Monoclinic LaPrNi4In2 from first principles

LaPrNi4In2 was derived from YNi2In (Pmma; itself a constructed crystal) by replacing Y by Pr, then replacing 50% of the Pr by La in an ordered pattern.

Method
PBEsol: plane-wave DFT (VASP), gave the structure
MACE-MPA-0: machine-learned potential, relaxed for itself

Computing times, on virtual CPUs of a shared AMD EPYC server
Method | k-points | One run
PBEsol (VASP) | 6×6×6 | 97 min on 16 CPUs
MACE-MPA-0 | n/a | under 1 s on 1 CPU
One run is the wall time to compute the 16-atom cell from scratch, at fixed geometry with those k-points, plus any analysis of its bands, orbitals and charges, which differs between methods.

PBEsol: Without U the 4f levels lie too near the Fermi level. The spins were started parallel, and another order may lie lower.

Properties
Method | Formation energy (eV/atom) | Spin moment per atom (μB) | Volume per atom (Å³) | Bulk modulus (GPa)
PBEsol | −0.415 | 0.25 | 18.25 | n/a
MACE-MPA-0 | −0.413 | n/a | 19.37 | 71

It has no band gap in PBEsol, and the states at the Fermi level are mainly Pr f. PBEsol in our DFT code has no result, as it didn't converge within the allowed steps. r2SCAN in our DFT code has no result, as it didn't converge within the allowed steps.

Stability
At 0 K, MACE-MPA-0 finds no imaginary vibration in a supercell of 64 atoms. Its PBEsol energy of mixing from PrNi2In and LaNi2In in the Pmma structure is +3 meV/atom.

Structure
The crystal is monoclinic (C2/m). Its primitive cell in extended XYZ format, in Å:
16
Lattice="-5.1523 4.0357 -0.0202 5.1523 4.0357 0.0202 -0.0275 -4.0357 -7.0232" pbc="T T T"
Ni 2.576 2.018 0.01
Ni -2.576 2.018 -0.01
Ni 0 2.01 0
Ni 0 6.062 0
Ni 3.891 4.036 -0.762
Ni -1.32 4.036 -0.785
Ni -3.918 0 -6.261
Ni 1.293 0 -6.238
La -1.313 0 -5.127
La 1.286 4.036 -1.897
Pr -1.322 4.036 -5.174
Pr 1.295 0 -1.849
In -1.29 2.036 -2.447
In 3.862 1.999 -2.427
In -3.89 2.036 -4.596
In 1.263 1.999 -4.576